Relaxed structures from a DFT study of an adlayer of NH on Mo(111)

They can include metastable forms and reference structures, such as a clean host or a free molecule. Learned potentials proposed many of the starting structures, and made any amorphous part.

A slab (H7Mo84N7), relaxed in rev-vdW-DF2 with the first 42 atoms held:
98
Lattice="11.7814 0 0 -5.8907 10.203 0 0 0 27.5" pbc="T T F"
Mo 9.257 0.486 6
Mo 1.683 1.943 6
Mo 5.891 3.401 6
Mo -1.683 4.859 6
Mo 2.525 6.316 6
Mo 6.732 7.774 6
Mo -0.841 9.231 6
Mo 6.732 0.972 6.909
Mo -0.841 2.429 6.909
Mo 3.366 3.887 6.909
Mo 7.574 5.344 6.909
Mo 0 6.802 6.909
Mo 4.208 8.26 6.909
Mo -3.366 9.717 6.909
Mo 0 0 7.818
Mo 4.208 1.458 7.818
Mo 8.415 2.915 7.818
Mo 0.842 4.373 7.818
Mo 5.049 5.83 7.818
Mo -2.525 7.288 7.818
Mo 1.683 8.745 7.818
Mo 9.257 0.486 8.727
Mo 1.683 1.943 8.727
Mo 5.891 3.401 8.727
Mo -1.683 4.859 8.727
Mo 2.525 6.316 8.727
Mo 6.732 7.774 8.727
Mo -0.841 9.231 8.727
Mo 6.732 0.972 9.636
Mo -0.841 2.429 9.636
Mo 3.366 3.887 9.636
Mo 7.574 5.344 9.636
Mo 0 6.802 9.636
Mo 4.208 8.26 9.636
Mo -3.366 9.717 9.636
Mo 0 0 10.545
Mo 4.208 1.458 10.545
Mo 8.415 2.915 10.545
Mo 0.842 4.373 10.545
Mo 5.049 5.83 10.545
Mo -2.525 7.288 10.545
Mo 1.683 8.745 10.545
Mo -0.84 9.231 11.445
Mo 9.267 0.491 11.466
Mo 1.683 1.949 11.469
Mo 5.889 3.412 11.465
Mo -1.696 4.857 11.473
Mo 2.531 6.309 11.463
Mo 6.725 7.768 11.482
Mo 6.74 0.975 12.319
Mo -0.848 2.43 12.397
Mo 3.36 3.883 12.38
Mo 7.554 5.338 12.403
Mo 0.01 6.786 12.373
Mo 4.204 8.247 12.409
Mo -3.381 9.715 12.388
Mo 0.017 0.01 13.319
Mo 4.231 1.491 13.285
Mo 8.407 2.923 13.324
Mo 0.851 4.399 13.298
Mo 5.031 5.809 13.347
Mo -2.534 7.311 13.312
Mo 1.722 8.756 13.283
Mo -0.864 9.209 14.107
Mo 1.675 1.926 14.224
Mo 9.228 0.443 14.271
Mo 5.815 3.326 14.264
Mo -1.743 4.833 14.287
Mo 2.493 6.24 14.275
Mo 6.67 7.736 14.292
Mo 6.747 0.919 14.949
Mo -0.74 2.538 15.047
Mo 0.038 6.965 15.013
Mo 7.598 5.412 15.064
Mo 4.236 8.309 15.061
Mo -3.208 9.889 15.069
Mo 3.273 3.726 15.205
Mo 8.334 2.833 15.795
Mo 0.68 4.427 15.76
Mo 4.942 5.705 15.823
Mo -2.655 7.263 15.821
Mo 5.833 10.143 15.81
Mo 1.552 8.72 15.884
Mo 4.44 1.196 16.066
N 9.893 1.277 16.186
N 6.485 4.086 16.178
N -1.148 5.785 16.226
N 3.182 6.983 16.203
N -4.386 8.622 16.188
N 0.231 10.196 16.74
N 3.684 2.807 16.95
H 9.678 0.938 17.133
H 6.124 3.765 17.089
H 2.832 6.769 17.146
H -4.651 8.289 17.126
H -1.333 5.412 17.167
H 6.491 0.382 17.628
H 2.989 2.786 17.709

A slab (H7Mo84N7), relaxed in rev-vdW-DF2 with the first 42 atoms held:
98
Lattice="11.7814 0 0 -5.8907 10.203 0 0 0 27.5" pbc="T T F"
Mo 9.257 0.486 6
Mo 1.683 1.943 6
Mo 5.891 3.401 6
Mo -1.683 4.859 6
Mo 2.525 6.316 6
Mo 6.732 7.774 6
Mo -0.841 9.231 6
Mo 6.732 0.972 6.909
Mo -0.841 2.429 6.909
Mo 3.366 3.887 6.909
Mo 7.574 5.344 6.909
Mo 0 6.802 6.909
Mo 4.208 8.26 6.909
Mo -3.366 9.717 6.909
Mo 0 0 7.818
Mo 4.208 1.458 7.818
Mo 8.415 2.915 7.818
Mo 0.842 4.373 7.818
Mo 5.049 5.83 7.818
Mo -2.525 7.288 7.818
Mo 1.683 8.745 7.818
Mo 9.257 0.486 8.727
Mo 1.683 1.943 8.727
Mo 5.891 3.401 8.727
Mo -1.683 4.859 8.727
Mo 2.525 6.316 8.727
Mo 6.732 7.774 8.727
Mo -0.841 9.231 8.727
Mo 6.732 0.972 9.636
Mo -0.841 2.429 9.636
Mo 3.366 3.887 9.636
Mo 7.574 5.344 9.636
Mo 0 6.802 9.636
Mo 4.208 8.26 9.636
Mo -3.366 9.717 9.636
Mo 0 0 10.545
Mo 4.208 1.458 10.545
Mo 8.415 2.915 10.545
Mo 0.842 4.373 10.545
Mo 5.049 5.83 10.545
Mo -2.525 7.288 10.545
Mo 1.683 8.745 10.545
Mo 1.675 1.946 11.448
Mo 2.533 6.322 11.447
Mo 9.245 0.468 11.483
Mo 5.907 3.397 11.463
Mo -1.696 4.861 11.452
Mo 6.721 7.776 11.475
Mo -0.84 9.219 11.473
Mo 3.381 3.871 12.345
Mo 6.732 0.94 12.411
Mo -0.857 2.413 12.393
Mo 7.581 5.339 12.411
Mo -0.024 6.797 12.351
Mo 4.2 8.252 12.4
Mo -3.369 9.724 12.386
Mo -0.02 0.034 13.31
Mo 4.254 1.463 13.278
Mo 8.4 2.895 13.313
Mo 0.845 4.423 13.261
Mo 5.09 5.815 13.323
Mo -2.565 7.343 13.292
Mo 1.659 8.678 13.358
Mo 1.645 1.972 14.208
Mo -1.663 4.737 14.18
Mo 2.525 6.218 14.183
Mo 9.172 0.416 14.311
Mo 5.893 3.335 14.274
Mo 6.688 7.754 14.297
Mo -0.872 9.137 14.333
Mo 3.308 3.8 14.976
Mo -3.343 9.994 15.024
Mo 6.735 0.895 15.107
Mo -0.698 2.575 15.069
Mo 7.733 5.469 15.1
Mo -0.233 6.708 15.056
Mo 4.237 8.299 15.052
Mo 11.627 0.001 15.813
Mo 4.165 1.504 15.776
Mo 8.313 2.773 15.8
Mo 0.972 4.511 15.838
Mo 5.023 5.648 15.792
Mo -2.893 7.543 15.882
Mo 1.647 8.329 15.917
N -1.991 5.721 16.058
N 9.889 1.31 16.202
N 6.582 4.135 16.193
N 3.283 6.875 16.157
N -4.526 8.806 16.279
N 0.102 9.633 16.329
H -1.756 5.253 16.942
N 0.72 6.476 16.88
H 2.86 6.516 17.03
H 9.636 0.977 17.145
H 6.352 3.807 17.143
H -0.516 9.548 17.146
H -4.794 8.591 17.256
H 0.127 6.584 17.718

A slab (H9Mo84N9), relaxed in rev-vdW-DF2 with the first 42 atoms held:
102
Lattice="11.7814 0 0 -5.8907 10.203 0 0 0 27.5" pbc="T T F"
Mo 9.257 0.486 6
Mo 1.683 1.943 6
Mo 5.891 3.401 6
Mo -1.683 4.859 6
Mo 2.525 6.316 6
Mo 6.732 7.774 6
Mo -0.841 9.231 6
Mo 6.732 0.972 6.909
Mo -0.841 2.429 6.909
Mo 3.366 3.887 6.909
Mo 7.574 5.344 6.909
Mo 0 6.802 6.909
Mo 4.208 8.26 6.909
Mo -3.366 9.717 6.909
Mo 0 0 7.818
Mo 4.208 1.458 7.818
Mo 8.415 2.915 7.818
Mo 0.842 4.373 7.818
Mo 5.049 5.83 7.818
Mo -2.525 7.288 7.818
Mo 1.683 8.745 7.818
Mo 9.257 0.486 8.727
Mo 1.683 1.943 8.727
Mo 5.891 3.401 8.727
Mo -1.683 4.859 8.727
Mo 2.525 6.316 8.727
Mo 6.732 7.774 8.727
Mo -0.841 9.231 8.727
Mo 6.732 0.972 9.636
Mo -0.841 2.429 9.636
Mo 3.366 3.887 9.636
Mo 7.574 5.344 9.636
Mo 0 6.802 9.636
Mo 4.208 8.26 9.636
Mo -3.366 9.717 9.636
Mo 0 0 10.545
Mo 4.208 1.458 10.545
Mo 8.415 2.915 10.545
Mo 0.842 4.373 10.545
Mo 5.049 5.83 10.545
Mo -2.525 7.288 10.545
Mo 1.683 8.745 10.545
Mo 9.24 0.488 11.461
Mo 1.685 1.946 11.469
Mo 5.889 3.384 11.468
Mo -1.679 4.873 11.462
Mo 2.54 6.323 11.463
Mo 6.739 7.78 11.463
Mo -0.835 9.23 11.47
Mo -0.844 2.461 12.323
Mo 6.701 0.968 12.37
Mo 3.37 3.863 12.383
Mo 7.581 5.306 12.38
Mo 0.019 6.812 12.362
Mo 4.226 8.252 12.405
Mo -3.388 9.707 12.42
Mo 11.733 0.077 13.259
Mo 4.202 1.419 13.318
Mo 8.39 2.931 13.326
Mo 0.862 4.405 13.3
Mo 5.078 5.829 13.29
Mo -2.486 7.307 13.302
Mo 1.707 8.727 13.349
Mo 9.186 0.482 14.131
Mo -1.661 4.871 14.25
Mo 2.545 6.271 14.218
Mo 6.782 7.665 14.194
Mo -0.821 9.19 14.239
Mo 1.609 1.858 14.29
Mo 5.861 3.288 14.288
Mo -0.881 2.56 14.953
Mo 3.458 3.924 15.004
Mo 7.613 5.379 15.062
Mo 4.429 8.462 15.1
Mo -3.683 9.697 15.119
Mo 6.794 0.908 15.198
Mo 0.116 6.772 15.151
Mo 4.038 1.319 15.752
Mo 4.99 5.71 15.796
Mo -2.351 7.393 15.798
Mo 8.322 2.821 15.9
Mo 0.96 4.285 15.9
Mo 1.857 8.598 15.939
Mo 11.287 0.353 16.032
N 6.437 8.724 16.069
N 2.349 2.644 16.203
N 6.489 4.093 16.208
N -2.499 5.431 16.247
N 3.317 7.043 16.168
N -1.861 9.417 16.201
N 10.013 1.888 16.761
N 0.419 5.864 16.938
N 1.077 10.122 16.919
H -2.059 4.951 17.042
H 6.603 8.22 16.952
H 2.989 6.65 17.071
H -1.363 9.345 17.108
H 2.079 2.389 17.163
H 6.252 3.772 17.156
H 10.322 2.314 17.654
H 6.757 0.112 17.902
H 0.083 6.059 17.886

A slab (H9Mo84N9), relaxed in rev-vdW-DF2 with the first 42 atoms held:
102
Lattice="11.7814 0 0 -5.8907 10.203 0 0 0 27.5" pbc="T T F"
Mo 9.257 0.486 6
Mo 1.683 1.943 6
Mo 5.891 3.401 6
Mo -1.683 4.859 6
Mo 2.525 6.316 6
Mo 6.732 7.774 6
Mo -0.841 9.231 6
Mo 6.732 0.972 6.909
Mo -0.841 2.429 6.909
Mo 3.366 3.887 6.909
Mo 7.574 5.344 6.909
Mo 0 6.802 6.909
Mo 4.208 8.26 6.909
Mo -3.366 9.717 6.909
Mo 0 0 7.818
Mo 4.208 1.458 7.818
Mo 8.415 2.915 7.818
Mo 0.842 4.373 7.818
Mo 5.049 5.83 7.818
Mo -2.525 7.288 7.818
Mo 1.683 8.745 7.818
Mo 9.257 0.486 8.727
Mo 1.683 1.943 8.727
Mo 5.891 3.401 8.727
Mo -1.683 4.859 8.727
Mo 2.525 6.316 8.727
Mo 6.732 7.774 8.727
Mo -0.841 9.231 8.727
Mo 6.732 0.972 9.636
Mo -0.841 2.429 9.636
Mo 3.366 3.887 9.636
Mo 7.574 5.344 9.636
Mo 0 6.802 9.636
Mo 4.208 8.26 9.636
Mo -3.366 9.717 9.636
Mo 0 0 10.545
Mo 4.208 1.458 10.545
Mo 8.415 2.915 10.545
Mo 0.842 4.373 10.545
Mo 5.049 5.83 10.545
Mo -2.525 7.288 10.545
Mo 1.683 8.745 10.545
Mo 1.694 1.948 11.444
Mo 9.256 0.498 11.467
Mo 5.909 3.405 11.464
Mo -1.677 4.868 11.483
Mo 2.507 6.313 11.454
Mo 6.734 7.753 11.469
Mo -0.859 9.231 11.464
Mo 4.173 8.248 12.29
Mo 6.734 0.999 12.403
Mo -0.805 2.434 12.399
Mo 3.363 3.918 12.359
Mo 7.572 5.332 12.431
Mo -0.01 6.803 12.379
Mo -3.388 9.72 12.399
Mo 4.229 1.443 13.299
Mo 8.524 2.917 13.305
Mo 0.869 4.403 13.318
Mo 5.016 5.812 13.328
Mo 1.624 8.761 13.277
Mo 5.873 10.14 13.251
Mo -2.567 7.287 13.376
Mo 1.769 2.021 14.122
Mo 9.279 0.52 14.24
Mo 5.771 3.416 14.195
Mo 6.642 7.797 14.219
Mo -0.896 9.227 14.206
Mo -1.642 4.904 14.27
Mo 2.471 6.37 14.274
Mo 4.058 8.294 14.918
Mo 6.891 1.161 15.074
Mo -0.59 2.153 15.075
Mo 7.524 5.103 15.093
Mo -3.512 9.812 15.076
Mo 3.426 3.789 15.233
Mo -0.076 6.859 15.185
Mo 1.55 8.842 15.722
Mo 8.786 3.063 15.842
Mo 0.875 4.529 15.802
Mo 4.267 1.273 15.884
Mo 4.944 6.089 15.88
Mo -2.763 7.319 15.911
N 1.132 1.186 16.007
Mo 5.705 9.788 16.037
N 6.758 3.102 16.084
N -1.089 3.881 16.21
N 2.841 5.511 16.227
N 6.976 6.78 16.163
N -0.189 10.021 16.2
H 1.521 1.608 16.861
N 3.574 2.78 16.947
N -1.072 7.174 16.91
N 4.719 8.119 16.894
H 6.227 3.194 16.959
H -1.223 4.325 17.142
H 6.806 7.221 17.086
H -0.56 9.614 17.08
H 2.632 5.868 17.172
H 4.075 8.241 17.69
H 3.315 2.994 17.917
H -0.803 7.296 17.892

A slab (H9Mo84N9), relaxed in rev-vdW-DF2 with the first 42 atoms held:
102
Lattice="11.7814 0 0 -5.8907 10.203 0 0 0 27.5" pbc="T T F"
Mo 9.257 0.486 6
Mo 1.683 1.943 6
Mo 5.891 3.401 6
Mo -1.683 4.859 6
Mo 2.525 6.316 6
Mo 6.732 7.774 6
Mo -0.841 9.231 6
Mo 6.732 0.972 6.909
Mo -0.841 2.429 6.909
Mo 3.366 3.887 6.909
Mo 7.574 5.344 6.909
Mo 0 6.802 6.909
Mo 4.208 8.26 6.909
Mo -3.366 9.717 6.909
Mo 0 0 7.818
Mo 4.208 1.458 7.818
Mo 8.415 2.915 7.818
Mo 0.842 4.373 7.818
Mo 5.049 5.83 7.818
Mo -2.525 7.288 7.818
Mo 1.683 8.745 7.818
Mo 9.257 0.486 8.727
Mo 1.683 1.943 8.727
Mo 5.891 3.401 8.727
Mo -1.683 4.859 8.727
Mo 2.525 6.316 8.727
Mo 6.732 7.774 8.727
Mo -0.841 9.231 8.727
Mo 6.732 0.972 9.636
Mo -0.841 2.429 9.636
Mo 3.366 3.887 9.636
Mo 7.574 5.344 9.636
Mo 0 6.802 9.636
Mo 4.208 8.26 9.636
Mo -3.366 9.717 9.636
Mo 0 0 10.545
Mo 4.208 1.458 10.545
Mo 8.415 2.915 10.545
Mo 0.842 4.373 10.545
Mo 5.049 5.83 10.545
Mo -2.525 7.288 10.545
Mo 1.683 8.745 10.545
Mo 9.243 0.49 11.47
Mo 1.673 1.938 11.466
Mo 5.885 3.378 11.463
Mo -1.679 4.869 11.463
Mo 2.539 6.326 11.458
Mo 6.732 7.78 11.459
Mo -0.833 9.227 11.463
Mo 6.717 0.96 12.383
Mo -0.854 2.455 12.383
Mo 3.371 3.863 12.371
Mo 7.58 5.312 12.372
Mo 0.012 6.808 12.36
Mo 4.212 8.262 12.407
Mo -3.378 9.701 12.4
Mo 11.723 0.064 13.294
Mo 4.194 1.41 13.314
Mo 8.376 2.921 13.314
Mo 0.878 4.412 13.287
Mo 5.074 5.824 13.281
Mo -2.489 7.307 13.298
Mo 1.708 8.731 13.355
Mo 2.537 6.271 14.216
Mo 6.785 7.655 14.193
Mo -0.808 9.172 14.235
Mo 9.158 0.477 14.256
Mo 1.623 1.871 14.263
Mo 5.846 3.274 14.283
Mo -1.668 4.869 14.255
Mo -0.817 2.643 15.013
Mo 3.442 3.926 14.99
Mo 7.592 5.4 15.053
Mo 4.42 8.345 15.077
Mo -3.604 9.668 15.08
Mo 6.692 0.863 15.216
Mo 0.118 6.752 15.152
Mo 11.449 0.203 15.842
Mo 3.993 1.301 15.765
Mo 8.236 2.873 15.802
Mo 4.973 5.682 15.801
Mo -2.333 7.356 15.808
Mo 0.958 4.274 15.92
Mo 1.852 8.602 15.94
N 6.57 8.649 16.119
N 9.729 1.417 16.194
N 2.369 2.652 16.219
N 6.464 4.113 16.214
N 3.285 7.002 16.183
N -1.829 9.384 16.207
N -2.538 5.394 16.25
N 0.405 5.874 16.948
H -2.117 4.901 17.047
H 6.709 8.146 17.004
N 1.088 10.12 16.958
H 9.394 1.044 17.101
H 2.934 6.616 17.079
H -1.344 9.302 17.118
H 2.048 2.423 17.173
H 6.229 3.801 17.167
H 6.681 0.051 17.929
H 0.029 6.06 17.883

A slab (H9Mo84N9), relaxed in rev-vdW-DF2 with the first 42 atoms held:
102
Lattice="11.7814 0 0 -5.8907 10.203 0 0 0 27.5" pbc="T T F"
Mo 9.257 0.486 6
Mo 1.683 1.943 6
Mo 5.891 3.401 6
Mo -1.683 4.859 6
Mo 2.525 6.316 6
Mo 6.732 7.774 6
Mo -0.841 9.231 6
Mo 6.732 0.972 6.909
Mo -0.841 2.429 6.909
Mo 3.366 3.887 6.909
Mo 7.574 5.344 6.909
Mo 0 6.802 6.909
Mo 4.208 8.26 6.909
Mo -3.366 9.717 6.909
Mo 0 0 7.818
Mo 4.208 1.458 7.818
Mo 8.415 2.915 7.818
Mo 0.842 4.373 7.818
Mo 5.049 5.83 7.818
Mo -2.525 7.288 7.818
Mo 1.683 8.745 7.818
Mo 9.257 0.486 8.727
Mo 1.683 1.943 8.727
Mo 5.891 3.401 8.727
Mo -1.683 4.859 8.727
Mo 2.525 6.316 8.727
Mo 6.732 7.774 8.727
Mo -0.841 9.231 8.727
Mo 6.732 0.972 9.636
Mo -0.841 2.429 9.636
Mo 3.366 3.887 9.636
Mo 7.574 5.344 9.636
Mo 0 6.802 9.636
Mo 4.208 8.26 9.636
Mo -3.366 9.717 9.636
Mo 0 0 10.545
Mo 4.208 1.458 10.545
Mo 8.415 2.915 10.545
Mo 0.842 4.373 10.545
Mo 5.049 5.83 10.545
Mo -2.525 7.288 10.545
Mo 1.683 8.745 10.545
Mo 9.249 0.493 11.465
Mo 1.683 1.935 11.46
Mo 5.89 3.395 11.471
Mo -1.679 4.873 11.455
Mo 2.531 6.324 11.457
Mo 6.735 7.774 11.451
Mo -0.842 9.22 11.493
Mo -0.84 2.453 12.291
Mo 6.722 0.954 12.414
Mo 3.372 3.877 12.381
Mo 7.609 5.324 12.374
Mo 0 6.81 12.377
Mo 4.232 8.256 12.4
Mo -3.371 9.684 12.42
Mo -0.031 0.053 13.258
Mo 4.159 1.417 13.283
Mo 8.407 2.955 13.326
Mo 0.883 4.399 13.292
Mo 5.052 5.836 13.284
Mo -2.506 7.26 13.336
Mo 1.7 8.736 13.309
Mo 9.249 0.492 14.23
Mo 5.909 3.378 14.209
Mo -1.626 4.858 14.244
Mo 2.502 6.284 14.222
Mo 6.779 7.628 14.16
Mo 1.664 1.864 14.271
Mo -0.816 9.158 14.37
Mo -0.775 2.522 14.893
Mo 3.497 3.901 15.027
Mo 6.556 1.056 15.062
Mo 4.44 8.42 15.092
Mo -3.678 9.609 15.112
Mo 7.438 5.268 15.24
Mo 0.096 6.774 15.187
Mo 4.138 1.25 15.732
Mo 1.92 8.812 15.749
Mo -2.403 7.19 15.822
Mo 8.642 2.839 15.885
Mo 0.983 4.279 15.908
Mo 4.863 5.825 15.902
Mo 11.511 0.311 16.003
N 6.432 8.587 16.061
N 8.218 0.749 16.191
N 2.332 2.677 16.203
N -2.538 4.972 16.197
N 3.164 7.11 16.17
N -1.955 9.249 16.253
N 10.532 1.991 16.859
N 0.329 5.839 16.943
H 6.584 8.038 16.92
N 6.45 5.401 16.972
H 8.675 0.651 17.11
H 2.185 2.254 17.131
H -2.063 4.953 17.113
H 2.837 6.72 17.074
H -1.546 9.226 17.199
H -0.813 2.495 17.649
H 6.649 4.951 17.872
H -0.005 5.992 17.9

A slab (H11Mo84N11), relaxed in rev-vdW-DF2 with the first 42 atoms held:
106
Lattice="11.7814 0 0 -5.8907 10.203 0 0 0 27.5" pbc="T T F"
Mo 9.257 0.486 6
Mo 1.683 1.943 6
Mo 5.891 3.401 6
Mo -1.683 4.859 6
Mo 2.525 6.316 6
Mo 6.732 7.774 6
Mo -0.841 9.231 6
Mo 6.732 0.972 6.909
Mo -0.841 2.429 6.909
Mo 3.366 3.887 6.909
Mo 7.574 5.344 6.909
Mo 0 6.802 6.909
Mo 4.208 8.26 6.909
Mo -3.366 9.717 6.909
Mo 0 0 7.818
Mo 4.208 1.458 7.818
Mo 8.415 2.915 7.818
Mo 0.842 4.373 7.818
Mo 5.049 5.83 7.818
Mo -2.525 7.288 7.818
Mo 1.683 8.745 7.818
Mo 9.257 0.486 8.727
Mo 1.683 1.943 8.727
Mo 5.891 3.401 8.727
Mo -1.683 4.859 8.727
Mo 2.525 6.316 8.727
Mo 6.732 7.774 8.727
Mo -0.841 9.231 8.727
Mo 6.732 0.972 9.636
Mo -0.841 2.429 9.636
Mo 3.366 3.887 9.636
Mo 7.574 5.344 9.636
Mo 0 6.802 9.636
Mo 4.208 8.26 9.636
Mo -3.366 9.717 9.636
Mo 0 0 10.545
Mo 4.208 1.458 10.545
Mo 8.415 2.915 10.545
Mo 0.842 4.373 10.545
Mo 5.049 5.83 10.545
Mo -2.525 7.288 10.545
Mo 1.683 8.745 10.545
Mo 9.257 0.486 11.441
Mo 6.732 7.769 11.439
Mo 1.698 1.955 11.463
Mo 5.89 3.406 11.469
Mo -1.672 4.859 11.477
Mo 2.509 6.317 11.472
Mo -0.854 9.233 11.465
Mo 7.587 5.336 12.287
Mo 6.716 0.957 12.357
Mo -0.823 2.412 12.444
Mo 3.367 3.927 12.383
Mo -0.006 6.809 12.395
Mo 4.168 8.246 12.363
Mo -3.353 9.745 12.374
Mo 4.247 1.475 13.328
Mo 8.441 2.904 13.286
Mo 0.863 4.392 13.309
Mo 5.025 5.849 13.326
Mo 1.637 8.743 13.285
Mo 5.907 10.154 13.25
Mo -2.554 7.304 13.374
Mo 5.881 3.41 14.148
Mo 6.7 7.792 14.063
Mo 9.192 0.489 14.165
Mo 1.744 2.032 14.176
Mo -1.644 4.855 14.188
Mo -0.913 9.229 14.241
Mo 2.515 6.327 14.342
Mo 7.571 5.277 14.92
Mo 4.104 8.318 15.057
Mo -3.436 9.804 15.074
Mo 6.814 1.091 15.184
Mo -0.675 1.965 15.177
Mo 3.485 3.904 15.242
Mo -0.134 6.834 15.207
Mo 1.5 8.735 15.712
Mo 8.603 3.04 15.846
Mo 0.726 4.407 15.784
Mo 4.311 1.377 15.908
Mo 5.344 6.047 15.914
N 1.132 1.135 16.047
N 10.131 0.19 16.067
N -1.238 3.781 16.149
Mo -2.974 7.249 16.225
N -0.298 9.919 16.209
N 2.441 5.407 16.264
Mo 6.09 9.427 16.263
H 9.537 0.342 16.896
H 1.551 1.582 16.875
N 7.346 1.999 16.897
N 3.595 2.872 16.95
N 7.292 5.958 16.866
N -1.21 6.88 16.912
N 4.962 7.809 16.935
H -1.385 4.294 17.047
N -3.839 8.884 16.997
H 2.604 5.913 17.139
H -0.581 9.555 17.132
H 7.383 5.428 17.745
H 6.837 2.089 17.783
H 4.406 7.898 17.798
H -3.481 9.35 17.844
H 3.264 3.066 17.902
H -0.903 6.933 17.892

A slab (H11Mo84N11), relaxed in rev-vdW-DF2 with the first 42 atoms held:
106
Lattice="11.7814 0 0 -5.8907 10.203 0 0 0 27.5" pbc="T T F"
Mo 9.257 0.486 6
Mo 1.683 1.943 6
Mo 5.891 3.401 6
Mo -1.683 4.859 6
Mo 2.525 6.316 6
Mo 6.732 7.774 6
Mo -0.841 9.231 6
Mo 6.732 0.972 6.909
Mo -0.841 2.429 6.909
Mo 3.366 3.887 6.909
Mo 7.574 5.344 6.909
Mo 0 6.802 6.909
Mo 4.208 8.26 6.909
Mo -3.366 9.717 6.909
Mo 0 0 7.818
Mo 4.208 1.458 7.818
Mo 8.415 2.915 7.818
Mo 0.842 4.373 7.818
Mo 5.049 5.83 7.818
Mo -2.525 7.288 7.818
Mo 1.683 8.745 7.818
Mo 9.257 0.486 8.727
Mo 1.683 1.943 8.727
Mo 5.891 3.401 8.727
Mo -1.683 4.859 8.727
Mo 2.525 6.316 8.727
Mo 6.732 7.774 8.727
Mo -0.841 9.231 8.727
Mo 6.732 0.972 9.636
Mo -0.841 2.429 9.636
Mo 3.366 3.887 9.636
Mo 7.574 5.344 9.636
Mo 0 6.802 9.636
Mo 4.208 8.26 9.636
Mo -3.366 9.717 9.636
Mo 0 0 10.545
Mo 4.208 1.458 10.545
Mo 8.415 2.915 10.545
Mo 0.842 4.373 10.545
Mo 5.049 5.83 10.545
Mo -2.525 7.288 10.545
Mo 1.683 8.745 10.545
Mo -0.864 9.229 11.431
Mo 9.255 0.464 11.464
Mo 1.696 1.943 11.458
Mo 5.9 3.431 11.461
Mo -1.684 4.846 11.467
Mo 2.523 6.315 11.456
Mo 6.737 7.773 11.473
Mo 6.739 0.981 12.311
Mo -0.029 6.784 12.341
Mo -3.39 9.722 12.347
Mo -0.842 2.39 12.39
Mo 3.398 3.91 12.445
Mo 7.58 5.354 12.411
Mo 4.179 8.246 12.382
Mo 4.21 1.49 13.289
Mo 8.439 2.899 13.299
Mo 0.865 4.334 13.269
Mo 5.096 5.896 13.321
Mo -2.526 7.265 13.332
Mo 1.603 8.73 13.309
Mo 5.882 10.158 13.351
Mo -0.925 9.251 14.037
Mo 1.729 1.917 14.188
Mo 5.945 3.391 14.226
Mo -1.728 4.814 14.24
Mo 2.388 6.314 14.203
Mo 9.175 0.361 14.258
Mo 6.737 7.773 14.271
Mo 6.714 1.032 14.96
Mo -0.74 2.381 15.015
Mo -0.051 6.702 15.057
Mo 3.97 8.171 15.064
Mo -3.346 9.766 15.109
Mo 3.656 4.214 15.183
Mo 7.651 5.24 15.235
Mo 0.937 4.094 15.777
Mo 4.194 1.433 15.862
Mo 8.568 2.72 15.886
Mo -2.411 7.522 15.918
Mo 1.025 8.925 15.919
Mo 5.837 10.107 15.965
N 2.51 2.707 16.145
N 5.589 4.365 16.09
N 3.328 6.183 16.116
N 9.919 1.061 16.174
N -0.756 5.091 16.172
Mo 5.398 6.44 16.191
N 7.389 7.011 16.324
N 5.823 0.476 16.749
N -0.544 7.8 16.788
H 5.844 3.83 16.933
H 2.72 6.285 16.94
N 4.912 8.414 16.918
N -4.228 9.952 16.924
H 2.168 2.238 17.013
N 8.2 4.277 16.98
H -1.413 5.028 16.964
H 9.612 0.751 17.109
H 7.452 7.406 17.291
H 6.102 0.762 17.7
H -0.41 7.348 17.708
H 4.246 8.47 17.704
H 7.801 4.48 17.906
H -3.995 9.655 17.878
